Relaxed point defects in AgCd2InS4 (I-42m)

Each is one defect in a periodic cell, named by the atoms that it adds and removes. Nearby atoms may have rearranged, and its site needn't be the most stable one. Unless it was free, the lattice is the bulk crystal's, which may come from another functional.

Ag in place of one S atom (Ag7Cd12In6S23, charge +1), relaxed in r2SCAN:
48
Lattice="2.9465 -8.8394 -5.761 2.9465 8.8394 -5.761 8.8394 -2.9465 5.761" pbc="T T T"
Cd 5.85 -2.98 -8.625
S 7.314 -4.482 -7.176
S 10.309 -1.476 -7.156
S 4.466 -1.442 -7.154
S 4.423 4.419 -7.166
Ag 7.711 1.819 -7.114
In 5.988 0.096 -5.924
In 5.875 -5.928 -5.79
Ag 2.975 -2.969 -5.728
Ag 8.789 -2.99 -5.729
S 10.336 -4.474 -4.352
S 13.184 -1.497 -4.375
S 7.303 -1.409 -4.41
S 4.481 1.407 -4.407
S 4.407 7.285 -4.373
S 7.297 -7.329 -4.304
S 4.47 -4.506 -4.313
S 10.341 1.379 -4.33
S 7.272 4.445 -4.335
Cd 5.957 -9.004 -3.004
Cd 2.789 -5.838 -3.005
Cd 8.874 -5.915 -2.873
Cd 11.764 -2.997 -2.854
Cd 5.871 -2.879 -2.928
Cd 2.962 -0.014 -2.947
Cd 8.774 -0.043 -2.873
Cd 5.84 2.889 -2.877
Cd 11.774 2.943 -2.872
Cd 8.83 5.873 -2.867
S 7.405 -4.347 -1.482
S 10.292 -7.417 -1.399
S 4.374 -1.497 -1.416
S 10.268 -1.511 -1.431
S 1.516 1.472 -1.448
S 7.373 1.49 -1.411
S 10.257 4.36 -1.416
In 8.832 -8.858 -0.034
In 2.935 -2.954 -0.045
In 8.844 -2.93 -0.005
Ag 5.87 0.012 0.022
Ag 11.751 -0.043 0.035
In 8.819 2.919 -0.001
Ag 6.281 -5.511 0.395
S 10.253 -4.409 1.397
S 7.372 -1.531 1.415
S 10.255 1.488 1.413
Cd 8.829 -0.029 2.871
Ag 8.839 -2.954 5.711

Ag in place of one S atom (Ag7Cd12In6S23, charge +3), loosely relaxed in r2SCAN:
48
Lattice="2.9465 -8.8394 -5.761 2.9465 8.8394 -5.761 8.8394 -2.9465 5.761" pbc="T T T"
Cd 5.993 -2.995 -8.712
S 4.491 -1.444 -7.339
S 7.353 -4.459 -7.199
S 10.337 -1.532 -7.219
S 4.464 4.473 -7.239
In 5.905 -5.883 -5.806
Ag 8.886 -3.057 -5.786
Ag 3.017 -2.909 -5.832
Ag 5.723 2.863 -5.673
In 5.517 -0.569 -5.378
S 7.411 -7.195 -4.357
S 10.423 -4.45 -4.368
S 4.603 -4.323 -4.39
S 13.211 -1.415 -4.426
S 10.288 1.337 -4.438
S 4.449 7.397 -4.405
S 7.42 -1.558 -4.332
S 4.431 1.295 -4.256
S 7.211 4.5 -4.333
Cd 2.662 -5.432 -3.431
Cd 6.347 -9.119 -3.304
Cd 11.655 2.925 -3.028
Cd 8.965 -5.84 -2.855
Cd 11.772 -2.876 -2.931
Cd 8.843 -0.026 -2.864
Cd 6.013 -2.996 -2.73
Cd 2.737 -0.089 -2.731
Cd 5.937 2.858 -2.673
S 10.327 -7.4 -1.413
S 10.284 -1.537 -1.428
S 4.451 -1.448 -1.447
S 7.464 1.433 -1.356
S 1.461 1.562 -1.392
S 10.334 4.32 -1.42
S 7.47 -4.456 -1.347
In 8.818 -8.859 -0.139
In 2.94 -2.813 -0.101
In 8.883 -2.953 0.022
Ag 11.698 -0.059 -0.009
In 8.891 2.918 0.017
Ag 5.886 0.007 0.08
Ag 6.069 -5.601 0.374
S 10.307 -4.457 1.397
S 7.415 -1.532 1.41
S 10.337 1.491 1.41
Cd 8.839 0.025 2.831
Cd 6.016 -2.985 2.915
Ag 8.8 -2.926 5.696

Ag in place of one S atom (Ag7Cd12In6S23, charge -1), loosely relaxed in r2SCAN:
48
Lattice="2.9465 -8.8394 -5.761 2.9465 8.8394 -5.761 8.8394 -2.9465 5.761" pbc="T T T"
Cd 5.822 -2.843 -8.631
S 10.146 -1.205 -7.382
S 7.368 -4.349 -7.26
S 4.66 4.193 -7.339
S 4.527 -1.329 -7.096
Ag 7.721 1.707 -6.8
In 5.935 -5.77 -5.863
Ag 8.888 -2.811 -5.845
Ag 3.058 2.974 -5.787
In 5.822 5.752 -5.823
In 6.055 0.148 -5.522
S 7.441 -7.272 -4.591
S 4.416 -4.385 -4.501
S 4.414 7.265 -4.471
S 10.35 -4.401 -4.391
S 13.115 -1.45 -4.429
S 10.354 1.295 -4.261
S 7.252 4.443 -4.265
S 7.309 -1.673 -4.19
S 4.24 1.375 -4.181
Cd 5.548 -8.431 -3.264
Cd 3.367 -6.34 -3.198
Cd 8.823 -5.893 -2.976
Cd 5.788 2.842 -2.876
Cd 5.794 -3.097 -2.816
Cd 11.818 -2.973 -2.83
Cd 8.779 -0.17 -2.845
Cd 11.854 2.763 -2.788
Cd 8.711 5.983 -2.818
Cd 2.815 -0.069 -2.737
S 10.244 -7.375 -1.462
S 7.434 1.499 -1.457
S 10.242 4.346 -1.519
S 7.409 -4.476 -1.362
S 4.344 -1.592 -1.372
S 1.435 1.57 -1.359
S 10.299 -1.548 -1.333
In 8.766 -8.858 -0.122
Ag 11.74 -5.777 -0.101
Ag 5.98 -0.1 -0.094
In 8.849 -2.992 0.041
In 8.827 2.961 -0.022
Ag 11.685 5.862 -0.028
Ag 6.293 -5.539 0.609
S 7.395 -1.549 1.445
S 10.295 1.531 1.373
S 10.218 -4.462 1.484
Cd 8.845 0.034 2.843

Ag in place of one S atom (Ag7Cd12In6S23, charge +2, atomic moments summing to 0.6 μB), loosely relaxed in r2SCAN:
48
Lattice="2.9465 -8.8394 -5.761 2.9465 8.8394 -5.761 8.8394 -2.9465 5.761" pbc="T T T"
Cd 5.891 -2.966 -8.639
S 10.361 -1.541 -7.19
S 4.476 -1.441 -7.183
S 4.429 4.46 -7.173
S 7.32 -4.421 -7.143
Ag 6.066 2.642 -6.054
In 5.87 -5.89 -5.8
Ag 2.979 -2.953 -5.791
Ag 8.846 -2.996 -5.717
In 5.914 -0.072 -5.742
Ag 2.963 2.868 -5.704
S 7.385 -7.22 -4.356
S 13.199 -1.47 -4.381
S 10.303 1.362 -4.43
S 7.192 4.448 -4.351
S 4.509 -4.415 -4.349
S 10.399 -4.449 -4.347
S 7.371 -1.46 -4.347
S 4.426 7.385 -4.338
S 4.454 1.393 -4.244
Cd 6.318 -9.112 -3.238
Cd 2.771 -5.689 -3.169
Cd 5.924 -2.916 -2.851
Cd 8.84 -0.025 -2.864
Cd 8.923 5.803 -2.875
Cd 8.916 -5.839 -2.845
Cd 11.78 -2.947 -2.848
Cd 2.841 -0.06 -2.843
Cd 5.858 2.897 -2.705
S 10.306 -7.411 -1.426
S 7.406 -4.384 -1.415
S 4.4 -1.47 -1.413
S 10.293 -1.506 -1.399
S 1.482 1.514 -1.418
S 7.438 1.475 -1.383
S 10.321 4.309 -1.417
In 8.848 -8.866 -0.087
In 8.851 -2.94 -0.003
In 2.901 -2.838 -0.048
Ag 5.893 0.015 0.044
In 8.866 2.914 0.031
Ag 6.015 -5.674 0.233
S 10.274 -4.431 1.383
S 7.383 -1.54 1.413
S 10.315 1.484 1.421
Cd 8.757 -5.92 2.758
Cd 8.835 -0.007 2.842
Ag 8.809 -2.94 5.7

Ag in place of one In atom (Ag7Cd12In5S24, charge -2), relaxed in r2SCAN:
48
Lattice="2.9465 -8.8394 -5.761 2.9465 8.8394 -5.761 8.8394 -2.9465 5.761" pbc="T T T"
Ag 5.876 -0.013 -11.48
Cd 5.834 -2.915 -8.612
S 7.327 -4.437 -7.179
S 4.425 -1.466 -7.207
S 10.341 -1.435 -7.208
S 7.357 1.456 -7.202
S 4.469 4.45 -7.19
In 5.883 -5.85 -5.76
Ag 5.898 -0.022 -5.763
In 11.754 -0.009 -5.761
Ag 8.81 2.913 -5.796
In 5.899 5.872 -5.756
Ag 8.806 -2.914 -5.741
Ag 3.01 2.923 -5.725
S 7.345 -7.325 -4.391
S 10.339 -4.462 -4.375
S 4.443 -4.423 -4.352
S 7.36 -1.472 -4.312
S 13.197 -1.418 -4.338
S 4.433 1.442 -4.312
S 10.342 1.43 -4.327
S 7.329 4.439 -4.326
S 4.471 7.306 -4.34
Cd 5.852 -8.773 -2.871
Cd 3.015 -5.934 -2.861
Cd 8.824 -5.878 -2.899
Cd 11.818 -3.006 -2.855
Cd 5.951 -2.921 -2.906
Cd 8.818 -0.085 -2.901
Cd 2.981 0.061 -2.886
Cd 5.824 2.897 -2.9
Cd 11.789 2.93 -2.877
Cd 8.832 5.887 -2.887
S 10.243 -7.416 -1.427
S 7.421 -4.395 -1.38
S 4.374 -1.534 -1.415
S 10.319 -1.509 -1.398
S 1.479 1.515 -1.374
S 7.424 1.511 -1.44
S 10.274 4.377 -1.41
Ag 11.78 -5.86 -0.062
In 8.884 -2.95 -0.008
Ag 5.91 -0.011 -0.047
In 8.827 2.929 0.002
S 7.417 -1.521 1.413
S 10.272 1.492 1.393
S 10.28 -4.383 1.451
Cd 8.848 0.007 2.885

Ag in place of one In atom (Ag7Cd12In5S24, charge -1, atomic moments summing to 0.8 μB), relaxed in r2SCAN:
48
Lattice="2.9465 -8.8394 -5.761 2.9465 8.8394 -5.761 8.8394 -2.9465 5.761" pbc="T T T"
Ag 5.881 -0.005 -11.486
Cd 5.837 -2.903 -8.627
S 7.323 -4.43 -7.185
S 4.413 -1.455 -7.209
S 10.33 -1.437 -7.196
S 7.368 1.437 -7.199
S 4.464 4.424 -7.177
In 5.887 -5.86 -5.76
Ag 5.887 -0.015 -5.765
In 11.763 -0.006 -5.768
In 5.893 5.867 -5.753
Ag 8.784 -2.892 -5.721
Ag 3.017 2.891 -5.696
S 7.35 -7.325 -4.393
S 4.444 -4.43 -4.353
S 10.319 -4.447 -4.384
S 7.328 -1.412 -4.311
S 13.204 -1.418 -4.345
S 4.46 1.392 -4.295
S 10.35 1.441 -4.339
S 7.337 4.433 -4.338
S 4.468 7.312 -4.347
Cd 5.868 -8.782 -2.892
Cd 3.012 -5.94 -2.863
Cd 8.825 -5.889 -2.897
Cd 11.811 -2.992 -2.88
Cd 5.922 -2.928 -2.896
Cd 2.953 0.022 -2.859
Cd 8.845 -0.038 -2.884
Cd 5.851 2.921 -2.89
Cd 11.796 2.927 -2.871
Cd 8.828 5.885 -2.883
S 10.252 -7.409 -1.428
S 7.418 -4.379 -1.406
S 4.374 -1.536 -1.408
S 10.314 -1.512 -1.401
S 1.488 1.518 -1.387
S 7.417 1.51 -1.428
S 10.281 4.38 -1.412
Ag 11.789 -5.867 -0.056
Ag 5.878 -5.927 -0.05
In 8.871 -2.952 0.003
Ag 5.907 -0.016 -0.037
In 8.836 2.938 -0.005
S 10.28 -4.393 1.439
S 7.409 -1.522 1.416
S 10.285 1.48 1.392
Cd 8.836 0.001 2.884

Cd in place of one S atom (Ag6Cd13In6S23, charge -2), loosely relaxed in r2SCAN:
48
Lattice="2.9465 -8.8394 -5.761 2.9465 8.8394 -5.761 8.8394 -2.9465 5.761" pbc="T T T"
Cd 5.825 -2.828 -8.658
S 10.053 -1.152 -7.44
S 7.366 -4.305 -7.252
S 4.814 4.089 -7.327
S 4.409 -1.411 -7.136
Cd 7.825 1.674 -6.807
In 5.934 -5.728 -5.865
In 11.578 0.054 -5.898
Ag 8.901 -2.737 -5.815
Ag 3.109 3.014 -5.771
In 5.899 5.674 -5.783
In 5.914 0.125 -5.645
S 7.447 -7.249 -4.624
S 13.018 -1.466 -4.551
S 4.399 7.216 -4.554
S 4.403 -4.405 -4.461
S 10.322 -4.391 -4.414
S 7.25 -1.589 -4.208
S 7.319 4.452 -4.157
S 4.256 1.378 -4.138
S 10.399 1.355 -4.135
Cd 5.51 -8.441 -3.406
Cd 3.34 -6.511 -3.334
Cd 8.799 -5.864 -2.968
Cd 11.797 -2.934 -2.871
Cd 5.825 -3.11 -2.798
Cd 8.789 -0.151 -2.842
Cd 5.804 2.867 -2.834
Cd 2.827 -0.086 -2.688
Cd 11.965 2.71 -2.67
Cd 8.737 6.026 -2.731
S 10.198 -7.378 -1.478
S 10.254 4.313 -1.52
S 7.42 1.487 -1.426
S 1.445 1.594 -1.354
S 7.463 -4.422 -1.331
S 4.366 -1.613 -1.344
S 10.353 -1.486 -1.335
Ag 11.663 -5.818 -0.084
Ag 6.001 -0.138 -0.063
Ag 11.676 5.863 -0.076
In 8.822 2.97 -0.018
In 8.917 -2.958 0.051
Ag 6.249 -5.597 0.532
S 10.295 1.528 1.365
S 10.227 -4.465 1.547
S 7.418 -1.561 1.486
Cd 8.837 0.056 2.855

Cd in place of one S atom (Ag6Cd13In6S23, charge -1, atomic moments summing to 0.5 μB), relaxed in r2SCAN:
48
Lattice="2.9465 -8.8394 -5.761 2.9465 8.8394 -5.761 8.8394 -2.9465 5.761" pbc="T T T"
Cd 5.832 -2.841 -8.64
S 10.102 -1.176 -7.408
S 7.381 -4.318 -7.254
S 4.729 4.141 -7.332
S 4.473 -1.364 -7.114
Cd 7.699 1.643 -6.794
In 5.947 -5.749 -5.879
Ag 8.906 -2.774 -5.827
Ag 3.066 2.998 -5.781
In 5.855 5.72 -5.807
In 5.917 0.075 -5.516
S 7.45 -7.252 -4.605
S 4.43 -4.386 -4.486
S 13.071 -1.469 -4.488
S 4.406 7.251 -4.507
S 10.34 -4.39 -4.401
S 7.287 -1.627 -4.191
S 10.371 1.322 -4.209
S 7.287 4.441 -4.231
S 4.246 1.393 -4.146
Cd 5.575 -8.458 -3.362
Cd 3.34 -6.387 -3.324
Cd 8.828 -5.875 -2.97
Cd 5.813 -3.094 -2.796
Cd 11.791 -2.948 -2.842
Cd 8.788 -0.148 -2.823
Cd 5.814 2.866 -2.843
Cd 8.719 5.994 -2.783
Cd 2.815 -0.079 -2.712
Cd 11.905 2.737 -2.744
S 10.234 -7.372 -1.465
S 10.253 4.332 -1.525
S 7.44 -4.445 -1.357
S 4.352 -1.596 -1.36
S 7.425 1.494 -1.426
S 1.445 1.585 -1.356
S 10.317 -1.521 -1.324
In 8.714 -8.822 -0.13
Ag 11.707 -5.797 -0.087
Ag 5.99 -0.127 -0.073
Ag 11.689 5.866 -0.064
In 8.835 2.972 -0.019
In 8.873 -2.975 0.058
Ag 6.261 -5.588 0.524
S 10.299 1.535 1.377
S 10.225 -4.462 1.51
S 7.401 -1.555 1.472
Cd 8.842 0.045 2.847

Cd in place of one Ag atom (Ag5Cd13In6S24, charge +1), relaxed in r2SCAN:
48
Lattice="2.9465 -8.8394 -5.761 2.9465 8.8394 -5.761 8.8394 -2.9465 5.761" pbc="T T T"
Cd 5.869 -2.965 -8.612
S 7.322 -4.469 -7.179
S 10.341 -1.457 -7.178
S 4.458 -1.434 -7.174
S 7.328 1.433 -7.167
S 4.447 4.448 -7.173
Ag 8.822 -2.956 -5.766
In 5.906 -5.878 -5.727
In 5.891 -0.002 -5.747
S 10.343 -4.455 -4.352
S 13.227 -1.446 -4.351
S 7.337 -7.342 -4.35
S 4.443 -4.453 -4.345
S 7.328 -1.446 -4.347
S 4.449 1.437 -4.34
S 10.349 1.424 -4.349
S 7.32 4.454 -4.34
S 4.45 7.333 -4.346
Cd 5.912 -8.813 -2.855
Cd 2.97 -5.881 -2.856
Cd 8.831 -5.889 -2.877
Cd 11.76 -2.975 -2.858
Cd 5.895 -2.947 -2.878
Cd 2.963 -0.031 -2.906
Cd 8.836 -0.017 -2.886
Cd 5.89 2.933 -2.877
S 10.283 -7.399 -1.413
S 7.394 -4.39 -1.413
S 4.389 -1.502 -1.407
S 10.282 -1.509 -1.416
S 1.501 1.502 -1.414
S 7.423 1.517 -1.426
S 10.286 4.387 -1.42
In 8.818 -8.826 -0.034
Ag 5.89 -5.893 -0.003
Ag 11.787 -5.882 -0.006
In 2.967 -2.966 -0.027
In 8.837 -2.95 -0.014
Ag 5.912 0.011 -0.019
Ag 11.786 -0.016 -0.005
In 8.827 2.93 0.026
S 10.271 -4.384 1.411
S 7.405 -1.509 1.405
S 10.289 1.503 1.413
Cd 8.862 -5.921 2.847
Cd 5.878 -2.923 2.843
Cd 8.813 0.019 2.854
Cd 8.839 -2.95 5.757

Cd in place of one In atom (Ag6Cd13In5S24, charge -1), loosely relaxed in r2SCAN:
48
Lattice="2.9465 -8.8394 -5.761 2.9465 8.8394 -5.761 8.8394 -2.9465 5.761" pbc="T T T"
Ag 5.882 -0.009 -11.501
Cd 5.866 -2.94 -8.633
S 7.33 -4.45 -7.176
S 4.422 -1.478 -7.215
S 10.348 -1.437 -7.196
S 7.366 1.468 -7.211
S 4.463 4.452 -7.185
In 5.887 -5.873 -5.761
Ag 8.827 -2.933 -5.762
Cd 5.894 -0.008 -5.76
In 11.769 -0.004 -5.762
Ag 2.974 2.937 -5.752
Ag 8.829 2.935 -5.774
In 5.897 5.879 -5.758
S 7.338 -7.329 -4.371
S 10.342 -4.465 -4.363
S 4.449 -4.439 -4.351
S 7.367 -1.479 -4.307
S 13.207 -1.428 -4.344
S 10.346 1.431 -4.335
S 4.42 1.461 -4.303
S 7.329 4.447 -4.333
S 4.464 7.314 -4.344
Cd 5.875 -8.809 -2.88
Cd 2.979 -5.912 -2.877
Cd 8.83 -5.888 -2.89
Cd 11.8 -2.983 -2.874
Cd 5.921 -2.94 -2.889
Cd 2.958 0.027 -2.876
Cd 8.834 -0.047 -2.888
Cd 5.862 2.921 -2.885
Cd 11.785 2.936 -2.877
S 10.259 -7.412 -1.423
S 7.415 -4.39 -1.396
S 4.378 -1.525 -1.413
S 10.3 -1.516 -1.407
S 1.491 1.511 -1.39
S 7.418 1.507 -1.427
S 10.276 4.379 -1.412
Ag 11.773 -5.877 -0.028
In 8.862 -2.949 -0.002
Ag 5.901 -0.005 -0.029
In 8.834 2.936 0
S 10.275 -4.385 1.438
S 7.409 -1.516 1.413
S 10.271 1.497 1.403
Cd 5.892 -2.951 2.876
Cd 8.843 0.001 2.883

In in place of one S atom (Ag6Cd12In7S23, charge +1), relaxed in r2SCAN:
48
Lattice="2.9465 -8.8394 -5.761 2.9465 8.8394 -5.761 8.8394 -2.9465 5.761" pbc="T T T"
Cd 5.832 -2.866 -8.582
S 7.3 -4.393 -7.186
S 10.307 -1.526 -7.233
S 4.385 -1.442 -7.08
In 7.946 1.517 -7.125
S 4.354 4.417 -7.129
In 5.909 -5.904 -5.836
In 5.771 0.251 -5.789
In 5.844 5.857 -5.765
Ag 2.994 -3.051 -5.695
Ag 8.769 -2.92 -5.699
Ag 2.948 8.771 -5.727
S 7.599 -7.257 -4.635
S 10.334 -4.414 -4.376
S 13.158 -1.489 -4.371
S 7.216 -1.396 -4.409
S 10.298 1.334 -4.385
S 7.245 4.365 -4.351
S 4.54 -4.528 -4.265
S 4.501 7.344 -4.299
S 4.26 1.423 -4.189
Cd 6.342 -8.904 -3.284
Cd 2.59 -5.584 -3.199
Cd 8.877 -5.888 -2.91
Cd 5.912 -2.871 -2.872
Cd 8.75 -0.114 -2.903
Cd 11.693 2.918 -2.883
Cd 8.836 5.799 -2.903
Cd 11.76 -3.009 -2.822
Cd 2.815 -0.068 -2.792
Cd 5.776 2.882 -2.818
S 7.471 -4.33 -1.46
S 7.44 1.518 -1.473
S 10.259 -7.405 -1.402
S 4.336 -1.556 -1.388
S 10.283 -1.489 -1.417
S 1.425 1.509 -1.358
S 10.268 4.365 -1.391
Ag 6.067 -0.158 -0.155
In 8.803 -8.906 -0.102
In 8.917 -2.942 0.019
In 8.803 2.936 0.014
Ag 11.704 -0.034 0.099
Ag 6.256 -5.514 0.344
S 10.25 -4.479 1.432
S 7.419 -1.574 1.442
S 10.254 1.558 1.456
Cd 8.829 0.009 2.876

In in place of one S atom (Ag6Cd12In7S23, charge +3), relaxed in r2SCAN:
48
Lattice="2.9465 -8.8394 -5.761 2.9465 8.8394 -5.761 8.8394 -2.9465 5.761" pbc="T T T"
Cd 5.923 -3.018 -8.693
S 4.439 -1.493 -7.253
S 7.355 -4.476 -7.223
S 10.293 -1.533 -7.169
S 4.366 4.377 -7.175
In 5.893 -5.874 -5.87
In 5.856 5.812 -5.856
Ag 8.797 -3.049 -5.757
In 11.719 -0.045 -5.83
Ag 3.003 -2.947 -5.701
In 5.495 -0.367 -5.425
S 4.407 7.272 -4.455
S 10.376 -4.427 -4.366
S 13.169 -1.496 -4.418
S 7.37 -1.445 -4.372
S 10.325 1.346 -4.324
S 4.364 1.44 -4.329
S 7.252 4.431 -4.344
S 7.286 -7.169 -4.209
S 4.605 -4.444 -4.24
Cd 6.313 -9.325 -3.364
Cd 2.522 -5.511 -3.337
Cd 11.738 -2.915 -2.861
Cd 5.908 2.861 -2.861
Cd 11.727 2.934 -2.877
Cd 8.841 5.798 -2.854
Cd 9.064 -5.847 -2.806
Cd 2.853 0.005 -2.803
Cd 8.774 0.023 -2.798
Cd 5.99 -2.805 -2.732
In 5.343 -6.469 -2.146
S 7.46 -4.391 -1.414
S 4.361 -1.471 -1.355
S 10.222 -1.532 -1.413
S 1.447 1.514 -1.364
S 10.249 4.32 -1.399
S 10.318 -7.429 -1.321
S 7.32 1.454 -1.329
Ag 11.732 5.858 -0.063
Ag 11.663 -0.038 0.003
In 8.817 2.899 0.019
In 8.864 -2.918 0.093
Ag 5.805 0.016 0.148
Ag 6.182 -5.62 0.401
S 10.247 1.478 1.433
S 10.281 -4.426 1.45
S 7.348 -1.536 1.464
Cd 8.806 -0.009 2.881

In in place of one S atom (Ag6Cd12In7S23, charge -1), relaxed in r2SCAN:
48
Lattice="2.9465 -8.8394 -5.761 2.9465 8.8394 -5.761 8.8394 -2.9465 5.761" pbc="T T T"
Cd 6.21 2.269 -8.859
Cd 5.781 -2.83 -8.636
S 10.095 -1.179 -7.356
S 4.733 4.146 -7.274
S 7.319 -4.291 -7.227
S 4.319 -1.437 -7.121
In 8.14 1.434 -6.703
In 5.893 -5.707 -5.821
Ag 14.659 -2.932 -5.797
Ag 8.841 -2.753 -5.781
In 11.616 0.047 -5.816
In 5.758 0.24 -5.796
Ag 2.987 3.05 -5.793
In 5.905 5.712 -5.791
S 7.44 -7.231 -4.621
S 13.018 -1.49 -4.472
S 4.38 7.196 -4.527
S 10.251 -4.408 -4.393
S 4.38 -4.49 -4.306
S 7.178 -1.453 -4.315
S 4.23 1.461 -4.185
S 7.314 4.445 -4.196
S 10.446 1.389 -4.077
Cd 5.507 -8.449 -3.503
Cd 8.758 -5.881 -2.914
Cd 5.826 -2.975 -2.867
Cd 11.705 -2.959 -2.863
Cd 8.735 -0.109 -2.874
Cd 5.773 2.907 -2.825
Cd 2.85 -0.022 -2.71
Cd 8.724 6.002 -2.735
Cd 11.964 2.811 -2.637
S 10.243 4.358 -1.459
S 10.182 -7.349 -1.402
S 7.448 -4.31 -1.373
S 7.395 1.525 -1.434
S 4.352 -1.558 -1.342
S 10.267 -1.477 -1.347
S 1.442 1.611 -1.345
Ag 6.006 -0.102 -0.064
In 8.784 2.99 -0.003
Ag 11.721 -5.901 0.064
In 8.882 -2.919 0.095
Ag 6.34 -5.49 0.537
S 10.227 1.546 1.401
S 10.232 -4.412 1.542
S 7.385 -1.527 1.508
Cd 8.79 0.077 2.91

In in place of one S atom (Ag6Cd12In7S23, charge -3), relaxed in r2SCAN:
48
Lattice="2.9465 -8.8394 -5.761 2.9465 8.8394 -5.761 8.8394 -2.9465 5.761" pbc="T T T"
Ag 5.867 -0.028 -11.401
Cd 5.876 -2.824 -8.592
In 7.631 1.75 -7.288
S 7.296 -4.438 -7.2
S 10.397 -1.655 -7.206
S 4.462 -1.359 -7.113
S 4.271 4.513 -7.147
In 5.859 -5.886 -5.78
In 11.709 -0.087 -5.832
Ag 8.764 -2.926 -5.713
In 6.077 0.158 -5.716
In 5.784 5.823 -5.724
Ag 3.004 2.915 -5.627
S 7.497 -7.329 -4.626
S 4.384 -4.311 -4.606
S 13.245 -1.342 -4.368
S 10.381 -4.413 -4.332
S 10.315 1.353 -4.329
S 7.258 4.404 -4.284
S 4.51 7.366 -4.298
S 7.254 -1.58 -4.199
S 4.337 1.33 -4.191
Cd 8.801 -5.907 -2.992
Cd 6.13 -8.812 -2.887
Cd 2.93 -5.682 -2.885
Cd 5.779 -3.125 -2.872
Cd 11.904 -2.902 -2.898
Cd 8.814 -0.116 -2.898
Cd 11.684 2.936 -2.908
Cd 2.856 -0.099 -2.779
Cd 5.8 2.873 -2.849
S 10.176 -7.444 -1.503
S 7.465 1.512 -1.456
S 7.43 -4.437 -1.417
S 4.336 -1.635 -1.394
S 10.376 -1.464 -1.423
S 1.435 1.489 -1.386
S 10.294 4.393 -1.374
Ag 11.62 -5.799 -0.231
Ag 5.995 -0.146 -0.171
In 8.92 -2.947 -0.091
In 8.836 2.953 0.017
Ag 6.096 -5.685 0.292
S 10.225 -4.429 1.421
S 7.445 -1.558 1.375
S 10.284 1.547 1.459
Cd 5.95 -3.028 2.816
Cd 8.835 -0.001 2.867

In in place of one S atom (Ag6Cd12In7S23, charge +2, atomic moments summing to 0.6 μB), relaxed in r2SCAN:
48
Lattice="2.9465 -8.8394 -5.761 2.9465 8.8394 -5.761 8.8394 -2.9465 5.761" pbc="T T T"
Cd 5.855 -2.927 -8.634
S 7.317 -4.427 -7.219
S 10.242 -1.467 -7.218
S 4.437 -1.432 -7.16
S 4.345 4.384 -7.217
In 8.309 1.231 -6.72
In 5.875 -5.869 -5.857
In 5.815 5.826 -5.856
Ag 2.96 -2.952 -5.729
Ag 8.769 -2.995 -5.732
In 5.821 -0.005 -5.692
S 7.434 -7.185 -4.444
S 10.353 -4.416 -4.367
S 13.169 -1.48 -4.404
S 10.24 1.331 -4.423
S 4.413 7.304 -4.424
S 4.543 -4.425 -4.342
S 7.305 -1.488 -4.321
S 4.363 1.411 -4.3
S 7.196 4.427 -4.325
Cd 6.293 -9.103 -3.447
Cd 2.61 -5.518 -3.332
Cd 8.929 -5.851 -2.863
Cd 11.684 2.954 -2.896
Cd 8.807 5.837 -2.894
Cd 11.759 -2.962 -2.844
Cd 5.89 -2.911 -2.8
Cd 8.762 -0.084 -2.812
Cd 2.882 -0.044 -2.847
Cd 5.814 2.856 -2.83
S 10.287 -7.399 -1.396
S 7.483 -4.33 -1.429
S 4.346 -1.52 -1.372
S 10.299 -1.489 -1.396
S 1.468 1.506 -1.413
S 7.378 1.481 -1.404
S 10.217 4.36 -1.419
In 8.829 -8.894 -0.112
In 8.887 -2.891 0.044
Ag 5.886 -0.03 0.02
In 8.795 2.92 0.016
Ag 11.734 -0.018 0.081
Ag 6.248 -5.353 0.418
S 10.24 -4.433 1.43
S 7.368 -1.529 1.447
S 10.255 1.527 1.427
Cd 8.831 0.006 2.866
Ag 8.798 -2.962 5.687

In in place of one S atom (Ag6Cd12In7S23, charge -2, atomic moments summing to 0.5 μB), relaxed in r2SCAN:
48
Lattice="2.9465 -8.8394 -5.761 2.9465 8.8394 -5.761 8.8394 -2.9465 5.761" pbc="T T T"
Ag 5.872 -0.022 -11.398
Cd 5.879 -2.839 -8.601
In 7.637 1.749 -7.27
S 7.308 -4.435 -7.204
S 10.41 -1.654 -7.198
S 4.451 -1.374 -7.135
S 4.262 4.52 -7.134
In 5.858 -5.879 -5.795
In 11.725 -0.085 -5.836
Ag 8.764 -2.924 -5.713
In 6.053 0.131 -5.738
In 5.785 5.842 -5.736
Ag 2.994 2.907 -5.63
S 7.477 -7.328 -4.619
S 4.385 -4.321 -4.597
S 13.237 -1.337 -4.355
S 10.376 -4.42 -4.337
S 10.326 1.337 -4.332
S 7.249 4.404 -4.308
S 4.522 7.369 -4.288
S 7.257 -1.572 -4.21
S 4.344 1.33 -4.207
Cd 8.798 -5.914 -2.997
Cd 6.155 -8.809 -2.869
Cd 2.929 -5.674 -2.868
Cd 5.783 -3.112 -2.884
Cd 11.886 -2.906 -2.901
Cd 8.806 -0.122 -2.89
Cd 5.799 2.865 -2.852
Cd 11.685 2.94 -2.908
Cd 2.86 -0.085 -2.79
S 10.179 -7.444 -1.501
S 7.464 1.513 -1.455
S 7.447 -4.416 -1.429
S 4.334 -1.628 -1.4
S 10.356 -1.483 -1.407
S 1.433 1.488 -1.388
S 10.295 4.391 -1.37
Ag 11.629 -5.806 -0.222
Ag 5.982 -0.132 -0.169
In 8.907 -2.947 -0.069
In 8.834 2.95 0.019
Ag 6.146 -5.65 0.321
S 10.224 -4.427 1.417
S 7.43 -1.559 1.377
S 10.278 1.54 1.456
Cd 5.946 -3.042 2.818
Cd 8.835 -0.009 2.866
